Relaxed structures: amorphous In85W10Zr5 oxide

A learned potential made each cell by melting and quenching, and DFT then relaxed it at 0 K.

A cell of the glass, with its volume free (In32O64W4Zr2), relaxed in r2SCAN+rVV10:
102
Lattice="11.0469 0 0 0 11.0469 0 0 0 11.0469" pbc="T T T"
In 8.589 7.474 0.048
O 3.694 7.934 0.001
In 8.738 2.039 0.316
O 0.622 7.687 0.263
In 4.122 9.907 0.31
In 11.012 10.212 0.344
O 6.691 8.492 0.372
In 6.651 4.225 0.506
O 2.231 5.656 0.745
O 2.957 2.844 1.015
O 10.743 5.01 0.963
O 5.402 0.269 1.079
O 9.288 9.179 1.186
In 1.166 1.84 1.39
In 7.266 10.213 1.438
In 2.292 7.708 1.583
O 8.216 3.547 1.793
O 5.884 5.898 1.76
Zr 3.91 4.834 1.919
O 8.914 6.542 2.012
O 0.184 0.03 2.244
O 8.281 0.897 2.19
O 5.365 3.356 2.211
O 3.408 9.497 2.323
In 4.32 1.508 2.389
O 10.824 2.644 2.798
In 9.757 4.633 2.825
O 3.672 6.707 2.829
O 0.869 8.36 2.963
In 9.868 8.286 3.065
O 2.378 1.286 3.175
In 7.183 6.535 3.271
O 6.638 9.315 3.292
In 7.049 2.734 3.438
In 1.758 10.238 3.361
Zr 9.752 0.797 3.649
O 2.87 4.248 3.59
In 4.748 8.462 3.676
O 5.643 1.327 3.977
O 7.737 4.579 4.245
O 9.603 10.025 4.248
In 1.326 2.959 4.364
O 0.044 4.722 4.464
O 8.742 7.257 4.49
In 3.47 5.934 4.823
O 5.599 6.672 4.758
O 8.131 1.483 4.924
O 2.982 8.118 4.999
O 4.425 10.11 4.982
In 6.494 10.809 5.006
O 10.782 1.683 5.362
O 1.479 10.371 5.382
O 4.837 4.341 5.839
O 2.688 2.592 6.021
In 6.784 5.299 6.056
W 3.038 9.622 6.204
In 0.215 5.565 6.33
In 8.687 8.2 6.299
O 6.79 9.202 6.277
In 8.977 2.584 6.526
O 2.29 5.734 6.467
O 10.633 7.428 6.793
In 0.188 0.193 6.852
O 3.649 0.049 7.044
O 5.478 1.978 7.032
W 4.11 3.086 6.964
O 9.56 9.956 7.12
O 7.5 3.784 7.329
O 7.907 6.504 7.275
O 10.302 4.066 7.433
O 3.771 8.461 7.446
O 1.548 9.696 7.771
O 7.095 0.126 8.046
O 9.513 1.212 8.099
In 3.38 6.5 8.142
In 5.829 8.902 8.122
O 1.192 1.431 8.211
O 3.828 4.399 8.267
In 0.29 8.178 8.558
In 8.572 5.074 8.708
O 5.332 6.942 8.721
W 8.654 10.526 8.757
O 7.91 8.847 8.943
In 2.645 0.152 8.957
O 3.815 2.003 8.98
In 10.881 2.665 9.113
O 1.584 6.637 9.106
In 5.785 1.248 9.213
O 4.795 10.378 9.391
O 10.386 9.752 9.518
O 10.072 6.502 9.759
O 1.167 4.184 9.885
O 9.254 3.564 10.001
In 3.166 3.599 10.119
O 7.403 5.83 10.385
O 8.343 0.09 10.483
O 6.742 2.413 10.563
W 0.633 5.84 10.754
In 5.479 6.874 10.805
O 4.628 4.816 10.929
O 10.791 1.417 10.979
O 2.121 10.781 10.994

A cell of the glass, with its volume free (In32O64W4Zr2), relaxed in r2SCAN+rVV10:
102
Lattice="10.9128 0 0 0 10.9128 0 0 0 10.9128" pbc="T T T"
O 5.798 9.488 0.179
O 0.723 4.756 0.327
In 9.746 0.001 0.512
In 5.425 5.136 0.468
In 3.97 8.171 0.534
In 7.597 8.41 0.578
In 2.194 0.332 0.74
In 10.903 2.912 0.713
O 4.401 0.879 0.808
O 2.299 6.931 0.898
O 3.635 4.02 0.996
O 6.302 3.395 1.067
O 8.973 3.609 1.085
O 7.637 0.903 1.338
In 8.611 5.662 1.414
O 6.658 6.658 1.509
In 0.539 8.024 1.566
O 9.701 9.208 1.762
In 2.044 5.084 1.933
Zr 5.896 10.743 1.886
O 10.736 1.191 2.005
O 1.81 9.644 2.03
O 10.357 6.392 2.398
O 2.284 1.685 2.495
In 4.314 2.566 2.529
O 4.459 8.945 2.469
O 7.16 9.21 2.601
O 0.697 3.621 2.713
In 7.893 2.588 2.773
O 8.157 4.713 3.318
O 4.806 5.837 3.346
O 4.77 0.509 3.399
In 5.837 7.694 3.448
In 8.963 10.003 3.544
W 0.799 1.778 3.728
O 6.044 2.906 3.779
In 10.205 4.771 3.833
O 1.984 6.193 3.78
In 2.928 9.772 3.838
O 9.686 2.683 4.038
O 3.34 3.911 4.039
O 7.746 0.716 4.123
O 10.467 0.388 4.517
O 1.992 0.656 4.723
In 6.52 4.693 4.721
W 3.534 5.559 4.719
O 7.087 6.674 4.747
O 1.282 8.863 4.821
O 1.032 2.91 5.113
O 4.08 7.605 5.128
In 5.899 0.541 5.202
O 9.322 8.811 5.207
O 6.275 9.26 5.465
O 10.455 5.486 5.732
In 0.812 7.125 5.685
O 3.896 10.182 5.747
In 9.028 1.686 5.762
O 4.702 2.031 6.077
O 4.749 5.056 6.104
Zr 7.735 7.955 6.144
In 0.113 10.011 6.138
O 2.3 5.744 6.258
O 7.519 4.103 6.546
In 2.941 1.17 6.666
W 4.595 8.708 6.736
O 7.237 1.234 6.792
In 0.963 4.206 6.863
O 9.87 3.152 7.12
O 5.789 7.343 7.236
O 9.834 0.427 7.367
O 8.507 6.456 7.505
O 0.2 8.254 7.502
O 1.57 10.768 7.556
W 8.882 4.657 7.728
O 1.748 2.595 7.817
In 5.802 2.555 7.767
O 3.216 8.094 7.772
O 8.113 8.977 7.805
O 5.298 9.931 7.925
In 4.503 5.883 8.182
O 10.626 5.195 8.418
In 7.999 10.899 8.401
O 4.001 1.544 8.676
In 0.37 1.296 8.768
O 2.65 5.062 8.809
In 1.621 9.183 8.934
In 9.493 7.93 8.983
O 5.191 4.071 9.106
O 8.076 4.151 9.214
O 6.662 1.266 9.392
In 4.882 0.01 9.746
In 3.174 3.209 9.697
In 1.174 6.032 9.796
O 9.643 1.736 10.115
O 8.614 9.738 10.144
O 4.775 6.687 10.184
O 0.399 7.888 10.183
O 0.583 10.601 10.235
O 3.164 9.716 10.267
O 1.64 2.08 10.54
O 8.673 6.868 10.593
In 7.686 2.551 10.657

A cell of the glass, with its volume free (In32O61W3Zr2), relaxed in r2SCAN+rVV10:
98
Lattice="10.9492 0 0 0 10.9492 0 0 0 10.9492" pbc="T T T"
In 1.022 0.833 0.039
In 0.372 4.917 0.041
In 8.34 4.188 0.164
O 9.171 9.124 0.207
O 7.042 2.505 0.358
O 9.979 1.135 0.534
O 4.206 4.934 0.612
O 9.8 6.394 0.564
O 1.475 3.004 0.817
In 2.689 7.104 0.9
In 7.979 7.616 0.881
O 6.944 5.647 0.951
O 4.7 1.298 1.081
O 0.971 8.282 1.395
O 9.793 3.838 1.608
O 6.155 8.386 1.624
O 1.827 0.289 1.829
O 1.376 5.574 1.814
In 9.732 1.863 2.403
In 5.39 5.278 2.355
In 10.632 6.733 2.592
O 3.944 6.943 2.662
In 1.484 3.629 2.776
O 4.135 9.645 2.784
In 3.551 0.701 2.921
O 8.825 7.783 2.866
In 0.938 9.674 2.94
W 5.363 8.409 3.202
O 10.133 10.817 3.253
O 5.634 3.48 3.367
O 7.964 2.021 3.481
O 6.207 6.655 3.747
O 2.803 2.378 3.925
O 0.004 2.588 3.943
O 0.951 7.789 4.079
O 6.679 9.302 4.174
O 5.25 0.93 4.293
W 6.477 2.284 4.412
O 9.855 5.795 4.436
In 2.783 6.615 4.439
O 1.653 4.836 4.461
O 2.131 10.494 4.525
In 8.073 6.894 4.646
In 8.921 10.242 4.777
O 4.347 8.227 5.081
In 1.048 1.171 5.245
O 4.316 5.376 5.337
In 10.623 4.116 5.423
In 3.12 3.715 5.604
O 7.436 0.609 5.671
O 9.055 8.426 5.803
O 6.689 3.189 5.938
In 5.804 10.267 5.857
In 0.006 7.243 6.028
O 10.153 0.482 6.092
In 2.72 9.162 6.302
O 1.27 2.962 6.433
O 2.112 6.851 6.412
In 5.232 6.835 6.635
O 7.395 6.348 6.665
O 4.077 10.705 6.746
O 0.717 8.983 6.878
O 4.188 2.654 7.015
O 9.309 3.355 6.955
O 10.818 5.444 7.058
O 1.739 0.463 7.278
O 6.19 8.83 7.298
In 8.501 1.462 7.354
O 3.753 8.067 7.93
In 8.066 8.274 7.922
Zr 0.018 10.523 7.898
In 5.883 3.554 7.981
In 8.944 5.29 8.032
Zr 3.503 1.121 8.131
O 8.821 10.25 8.243
In 0.369 3.113 8.336
O 4.699 5.435 8.284
In 2.563 6.329 8.393
O 6.837 1.716 8.646
O 9.683 7.274 8.645
O 10.208 1.388 8.765
O 1.872 4.436 9.182
O 7.229 4.701 9.238
In 5.115 8.98 9.312
O 4.586 0.028 9.517
O 2.085 1.79 9.497
O 4.712 2.589 9.6
O 9.945 4.174 9.635
O 6.859 7.757 9.748
O 0.556 10.042 9.801
In 5.651 6.006 10.15
O 1.44 6.781 10.114
In 8.873 10.913 10.256
In 10.777 8.087 10.387
W 5.846 1.339 10.624
In 3.116 3.45 10.568
O 4.241 7.557 10.6
O 6.831 10.771 10.723

A cell of the glass, with its volume free (In32O64W4Zr2), relaxed in r2SCAN+rVV10:
102
Lattice="11.0899 0 0 0 11.0899 0 0 0 11.0899" pbc="T T T"
O 8.761 5.16 0.119
O 6.098 7.057 0.208
O 3.073 8.669 0.166
O 2.089 3.15 0.393
In 2.783 1.197 0.588
In 6.78 5.186 0.798
O 8.957 8.131 0.768
O 5.862 10.014 0.927
In 10.316 6.347 1.046
In 9.301 1.334 1.088
O 1.343 6.544 1.104
Zr 2.725 5.039 1.239
In 1.342 9.089 1.293
In 4.795 8.248 1.357
O 4.574 1.464 1.735
O 1.671 11.076 1.837
O 4.437 3.944 1.901
O 4.015 6.381 1.976
In 6.281 0.353 2.374
O 10.939 8.148 2.478
O 7.898 1.757 2.557
O 10.065 5.092 2.742
In 9.079 9.086 2.684
O 10.033 11.025 2.679
O 0.012 2.521 2.873
O 6.875 5.284 2.905
O 2.596 8.632 3.049
O 1.645 4.742 3.052
W 4.271 2.668 3.201
O 5.151 8.186 3.49
O 2.651 2.052 3.557
O 4.579 10.707 3.59
In 0.836 0.636 3.672
In 5.058 6.001 3.711
O 7.519 10.226 3.655
W 0.173 4.037 3.836
In 0.958 7.641 4.136
O 8.44 7.655 4.134
In 8.782 0.921 4.239
O 5.683 2.021 4.16
In 8.537 5.494 4.16
O 4.143 4.211 4.416
W 3.558 9.533 4.42
O 9.591 3.669 4.894
O 0.031 5.967 4.912
In 6.636 8.658 4.91
O 2.183 10.592 4.89
O 10.581 1 5.311
O 10.909 8.974 5.379
O 1.081 3.587 5.482
O 2.519 7.974 5.545
O 5.69 6.617 5.63
O 4.701 9.238 5.901
O 7.715 1.158 5.99
In 3.207 3.686 6.221
O 8.512 5.923 6.222
In 9.394 7.809 6.249
O 3.751 1.679 6.339
In 5.813 1.844 6.366
O 7.802 9.111 6.596
In 10.278 2.549 6.698
In 0.774 5.621 6.813
In 4.036 7.333 6.94
In 6.733 5.336 7.02
O 2.832 5.542 7.012
In 1.099 9.066 7.038
O 5.332 3.792 7.147
O 10.975 7.325 7.646
In 8.023 10.907 7.611
O 2.416 10.441 7.732
O 10.832 4.191 7.94
In 2.88 1.264 8.173
O 0.708 1.707 8.186
O 8.019 4.115 8.217
O 6.356 1.092 8.334
O 9.265 1.402 8.344
O 5.438 6.39 8.35
O 2.547 7.911 8.393
O 10.478 10.132 8.426
O 2.823 3.311 8.581
O 8.558 7.278 9.011
O 5.217 9.322 9.026
In 4.466 4.569 9.114
In 9.388 5.362 9.14
W 10.831 0.603 9.435
In 7.42 2.613 9.446
O 7.768 9.802 9.44
In 6.558 7.847 9.454
In 3.247 9.649 9.45
In 0.987 3.567 9.714
O 3.944 0.605 9.988
In 1.697 6.981 10.037
O 0.155 5.493 10.15
Zr 9.504 8.85 10.055
O 1.362 0.203 10.161
In 6.04 10.982 10.155
O 6.004 3.954 10.368
O 3.126 5.503 10.364
O 10.491 2.184 10.573
O 0.354 8.507 10.56
O 9.848 10.826 10.831
O 7.449 1.298 11.011

A cell of the glass, with its volume free (In32O62W4Zr), relaxed in r2SCAN+rVV10:
99
Lattice="10.8655 0 0 0 10.8655 0 0 0 10.8655" pbc="T T T"
O 2.074 3.702 0.056
O 10.115 4.901 0.206
O 5.184 6.005 0.168
O 7.685 9.441 0.26
In 9.021 3.096 0.543
O 2.656 6.24 0.55
O 5.527 0.407 0.585
O 1.856 0.726 0.658
O 7.468 4.494 1.048
O 2.111 8.788 1.142
In 3.554 10.346 1.121
In 1.009 5.216 1.247
O 5.154 8.86 1.21
W 10.827 0.553 1.317
O 8.995 1.065 1.612
O 9.573 8.103 1.65
In 2.412 2.496 1.756
In 4.249 7.124 1.795
In 5.587 4.166 1.873
In 8.802 5.928 1.88
In 6.724 10.106 1.991
O 4.327 2.547 2.251
O 6.627 6.978 2.498
O 0.562 1.853 2.551
O 0.06 10.157 2.585
O 9.415 3.627 2.737
O 10.809 6.224 2.748
In 0.823 8.184 2.73
O 1.856 4.196 2.905
O 4.53 5.481 3.051
O 3.795 10.73 3.221
In 8.344 1.952 3.526
O 2.808 7.642 3.47
O 7.918 8.989 3.497
O 6.817 0.529 3.563
O 6.6 3.248 3.657
In 5.014 1.526 3.83
O 8.241 5.97 3.945
In 0.162 3.49 4.073
In 2.851 5.637 4.232
W 6.924 7.545 4.17
O 5.399 8.433 4.436
O 9.72 0.98 4.75
O 0.055 8.261 4.771
In 3.505 9.36 4.787
In 9.184 9.819 4.976
In 9.994 6.327 5.129
In 7.203 4.487 5.212
O 0.964 5.347 5.166
O 1.244 2.698 5.636
O 8.401 7.808 5.63
O 9.291 4.245 5.709
O 1.735 10.119 5.72
O 4.612 1.734 5.78
O 6.287 6.375 5.764
O 3.634 4.985 6.101
O 2.605 7.696 6.179
In 0.407 0.957 6.323
O 7.669 10.317 6.402
W 1.005 8.525 6.65
O 4.421 9.85 6.685
In 5.956 0.45 6.842
O 6.831 3.095 6.763
O 10.374 9.855 6.8
In 1.623 4.384 6.873
In 4.668 3.307 7.201
O 10.827 7.046 7.179
In 4.426 6.689 7.272
In 7.633 7.481 7.496
In 8.769 3.384 7.662
O 9.749 1.57 7.782
O 1.567 1.026 8.105
In 3.201 10.737 8.112
In 8.83 10.646 8.158
O 0.026 4.138 8.306
O 8.272 5.567 8.251
O 1.539 9.055 8.291
O 4.698 1.472 8.377
O 2.833 3.655 8.41
O 5.236 5.002 8.432
O 5.862 7.817 8.449
O 2.953 6.513 8.798
O 8.806 8.646 8.848
O 6.865 0.073 8.916
In 10.167 5.926 9.123
In 1.128 2.553 9.366
O 7.768 3.089 9.635
O 3.722 9.629 9.836
In 6.832 5.209 9.917
In 6.034 1.783 9.977
Zr 3.662 4.917 10.008
In 5.832 9.311 9.959
In 2.168 8.014 10.078
O 0.072 7.487 10.211
O 10.574 1.919 10.712
O 5.061 3.486 10.685
O 8.309 6.822 10.664
W 9.273 8.478 10.778
O 10.332 10.07 10.832

A cell of the glass, with its volume free (In32O64W4Zr2), relaxed in r2SCAN+rVV10:
102
Lattice="11.0902 0 0 0 11.0902 0 0 0 11.0902" pbc="T T T"
In 3.675 3.171 0.096
O 0.819 8.891 0.174
O 6.141 6.238 0.347
In 8.303 6.897 0.331
In 5.603 8.381 0.335
O 10.256 0.556 0.543
O 2.105 4.391 0.773
O 10.563 3.465 1.138
O 7.822 2.173 1.2
In 3.781 0.145 1.254
O 9.103 8.603 1.398
O 7.173 10.612 1.433
O 4.144 9.19 1.53
O 5.503 4.006 1.647
O 0.074 6.131 1.704
O 1.766 0.186 1.831
Zr 1.183 2.385 1.772
O 8.05 5.518 2.016
In 0.041 8.214 1.965
O 3.257 2.46 2.1
W 6.134 5.52 2.322
O 6.211 7.619 2.403
O 5.349 0.833 2.531
W 7.222 1.152 2.496
In 2.197 5.541 2.474
In 9.959 4.749 2.727
O 4.295 6.116 2.679
O 2.16 7.502 3.017
In 7.506 9.215 2.99
O 1.158 4.022 3.405
Zr 4.293 8.185 3.394
O 0.292 1.618 3.494
O 8.491 0.385 3.564
O 6.792 2.523 3.718
In 4.608 2.369 3.762
O 11.018 9.114 3.83
In 1.233 10.808 3.923
O 6.336 5.168 4.11
O 8.519 7.865 4.083
O 5.638 9.638 4.076
O 9.417 3.664 4.38
O 2.926 1.066 4.462
O 2.823 9.43 4.457
O 10.75 6.576 4.736
In 9.87 1.507 4.977
In 1.777 2.71 4.998
In 1.559 7.746 5.041
O 3.715 3.653 5.171
O 4.517 7.479 5.349
In 4.233 10.723 5.345
W 9.64 8.257 5.447
In 7.528 3.572 5.494
O 5.451 1.274 5.666
In 4.644 5.48 5.705
O 0.299 0.336 5.796
In 10.567 4.897 5.921
O 2.249 5.985 6.006
O 9 9.882 5.997
O 8.289 1.689 6.283
O 0.393 3.081 6.424
O 0.234 8.603 6.388
O 5.961 4.169 6.722
O 8.929 7.279 6.746
O 8.793 4.533 6.821
In 7.011 0.208 6.879
In 4.625 2.718 7.176
O 3.816 10.114 7.265
O 6.471 9.344 7.427
In 4.553 8.219 7.487
In 10.812 10.342 7.488
O 2.938 1.725 7.726
O 0.218 5.839 7.731
O 4.26 6.099 7.749
W 1.997 5.983 7.911
O 2.363 7.875 8
O 5.755 1.224 8.283
O 2.429 4.262 8.304
In 1.114 2.498 8.44
In 7.978 8.291 8.387
In 8.889 4.933 8.77
O 7.307 6.382 8.844
In 3.91 0.306 8.897
O 0.518 0.525 8.86
O 9.556 9.508 8.95
O 10.695 3.58 9.433
In 5.475 5.701 9.439
O 4.955 3.714 9.649
O 4.524 7.834 9.75
O 8.125 0.842 9.828
O 1.853 6.265 9.873
In 6.51 2.155 10.027
O 7.924 3.658 10.065
In 2.444 8.26 10.125
O 9.759 6.163 10.227
O 2.961 10.308 10.337
O 7.391 8.67 10.461
In 9.474 2.308 10.697
O 4.698 1.271 10.814
O 1.774 2.008 10.838
In 0.356 5.085 10.831
In 0.967 10.996 10.836
In 8.794 10.248 10.901
